Relaxed structures: P-3m1 CaMg2N2(0001) on Fm-3m NaBr(100)

5 cells of CaMg2N2(0001) on 3 of NaBr(100), with [1-100] along [001]; the film is strained by +0.3% and −3.5% in the plane and +1.3% along its normal. The learned potential PET-MAD placed the film on the substrate, for up to three pairs of terminations. DFT then relaxed up to 6 Å on each side of the interface, with the rest of the substrate held and the rest of the film rigid, and the same atoms of each slab alone.

The interface (21 Br, 15 Ca, 30 Mg, 30 N and 21 Na atoms), relaxed in r2SCAN+rVV10:
117
Lattice="4.165 4.165 0 -8.3299 4.165 0 0 0 50.4" pbc="T T F"
Br -2.081 2.077 6.524
Br -6.246 6.242 6.524
Br -2.081 6.242 6.524
Na -4.162 4.162 6.653
Na 0.003 4.162 6.653
Na -4.162 8.327 6.653
Na -2.074 2.085 9.514
Na -6.239 6.25 9.514
Na -2.074 6.25 9.514
Br -4.165 4.162 9.552
Br 0 4.162 9.552
Br -4.165 8.327 9.552
Na 0 0 12.485
Br -2.083 2.083 12.485
Br 2.083 2.083 12.485
Na -4.165 4.165 12.485
Na 0 4.165 12.485
Br -2.082 6.247 12.485
Br 0 0 15.43
Na -2.083 2.083 15.43
Na 2.083 2.083 15.43
Br -4.165 4.165 15.43
Br 0 4.165 15.43
Na -2.082 6.247 15.43
Na 0 0 18.375
Br -2.083 2.083 18.375
Br 2.083 2.083 18.375
Na -4.165 4.165 18.375
Na 0 4.165 18.375
Br -2.082 6.247 18.375
Na -2.072 2.041 21.322
Br -4.164 4.133 21.288
Br -0.015 4.15 21.285
Na -6.258 6.22 21.307
Na -2.108 6.243 21.322
Br -4.178 8.301 21.357
Na -0.01 4.047 24.152
Na -4.255 4.128 24.16
Br -6.301 6.164 24.249
Br -2.107 2.024 24.277
Br -2.111 6.194 24.277
Na -4.243 8.215 24.501
Mg -5.959 6.464 27.147
Mg -1.005 1.536 27.235
Mg -2.555 7.251 27.226
Mg -3.416 3.953 27.377
Mg -0.134 4.837 27.381
N -4.525 7.896 27.655
N -5.364 4.536 27.85
N 0.446 2.89 27.859
N -2.893 2.04 28
N -2.049 5.362 27.995
Ca -7.331 5.088 29.404
Ca -4.858 2.576 29.539
Ca -1.515 3.397 29.542
Ca 1.827 4.242 29.472
Ca -4.012 5.917 29.467
N -0.98 1.437 31.101
N -3.49 3.938 31.13
N -0.152 4.765 31.13
N -5.976 6.444 31.075
N -2.653 7.275 31.099
Mg -2.911 2.004 31.685
Mg 0.432 2.838 31.674
Mg -5.416 4.522 31.674
Mg -2.086 5.344 31.685
Mg -4.569 7.851 31.671
Mg -0.992 1.432 33.397
Mg -3.491 3.931 33.397
Mg -0.159 4.764 33.397
Mg -5.99 6.43 33.397
Mg -2.658 7.263 33.397
N -2.917 2.007 33.965
N 0.415 2.84 33.965
N -5.416 4.506 33.965
N -2.084 5.339 33.965
N -4.583 7.838 33.965
Ca -4.869 2.552 35.596
Ca -1.537 3.385 35.596
Ca 1.795 4.218 35.596
Ca -7.368 5.051 35.596
Ca -4.036 5.884 35.596
N -0.992 1.432 37.228
N -3.491 3.931 37.228
N -0.159 4.764 37.228
N -5.99 6.43 37.228
N -2.658 7.263 37.228
Mg -2.916 2.007 37.795
Mg 0.416 2.84 37.795
Mg -5.415 4.506 37.795
Mg -2.083 5.339 37.795
Mg -4.582 7.838 37.795
Mg -1.002 1.42 39.508
Mg -3.5 3.919 39.508
Mg -0.169 4.752 39.508
Mg -5.999 6.418 39.508
Mg -2.668 7.251 39.508
N -2.926 1.995 40.06
N 0.406 2.828 40.06
N -5.425 4.494 40.06
N -2.093 5.327 40.06
N -4.592 7.826 40.06
Ca -4.892 2.523 41.702
Ca -1.56 3.356 41.702
Ca 1.772 4.189 41.702
Ca -7.391 5.022 41.702
Ca -4.059 5.855 41.702
N -1.027 1.391 43.313
N -3.526 3.89 43.313
N -0.194 4.723 43.313
N -6.025 6.389 43.313
N -2.693 7.222 43.313
Mg -2.958 1.959 43.921
Mg 0.374 2.792 43.921
Mg -5.457 4.458 43.921
Mg -2.125 5.291 43.921
Mg -4.624 7.79 43.921

The strained slab of P-3m1 CaMg2N2(0001) alone (15 Ca, 30 Mg and 30 N atoms), relaxed in r2SCAN+rVV10:
75
Lattice="4.165 4.165 0 -8.3299 4.165 0 0 0 30.24" pbc="T T F"
Mg -0.967 1.453 6.794
Mg -3.466 3.952 6.794
Mg -0.134 4.785 6.794
Mg -5.965 6.45 6.794
Mg -2.633 7.284 6.794
N -2.9 2.019 7.411
N 0.432 2.852 7.411
N -5.399 4.518 7.411
N -2.067 5.351 7.411
N -4.566 7.85 7.411
Ca -4.862 2.556 9.009
Ca -1.53 3.389 9.009
Ca 1.802 4.222 9.009
Ca -7.361 5.055 9.009
Ca -4.029 5.888 9.009
N -1 1.419 10.635
N -3.499 3.918 10.635
N -0.167 4.751 10.635
N -5.998 6.417 10.635
N -2.666 7.25 10.635
Mg -2.926 1.992 11.203
Mg 0.406 2.825 11.203
Mg -5.425 4.491 11.203
Mg -2.093 5.324 11.203
Mg -4.592 7.823 11.203
Mg -1.009 1.41 12.92
Mg -3.508 3.909 12.92
Mg -0.176 4.742 12.92
Mg -6.007 6.408 12.92
Mg -2.675 7.241 12.92
N -2.933 1.985 13.488
N 0.399 2.818 13.488
N -5.432 4.484 13.488
N -2.1 5.317 13.488
N -4.599 7.816 13.488
Ca -4.886 2.531 15.119
Ca -1.554 3.364 15.119
Ca 1.778 4.197 15.119
Ca -7.385 5.03 15.119
Ca -4.053 5.863 15.119
N -1.009 1.411 16.751
N -3.508 3.909 16.751
N -0.176 4.742 16.751
N -6.007 6.408 16.751
N -2.675 7.241 16.751
Mg -2.933 1.985 17.319
Mg 0.399 2.818 17.319
Mg -5.432 4.484 17.319
Mg -2.1 5.317 17.319
Mg -4.599 7.816 17.319
Mg -1.018 1.399 19.031
Mg -3.517 3.898 19.031
Mg -0.185 4.731 19.031
Mg -6.016 6.397 19.031
Mg -2.684 7.23 19.031
N -2.943 1.974 19.583
N 0.389 2.807 19.583
N -5.442 4.473 19.583
N -2.11 5.306 19.583
N -4.609 7.804 19.583
Ca -4.909 2.502 21.225
Ca -1.577 3.335 21.225
Ca 1.755 4.168 21.225
Ca -7.408 5.001 21.225
Ca -4.076 5.834 21.225
N -1.044 1.37 22.836
N -3.543 3.869 22.836
N -0.211 4.702 22.836
N -6.042 6.368 22.836
N -2.71 7.201 22.836
Mg -2.975 1.938 23.445
Mg 0.357 2.771 23.445
Mg -5.474 4.437 23.445
Mg -2.142 5.27 23.445
Mg -4.641 7.769 23.445
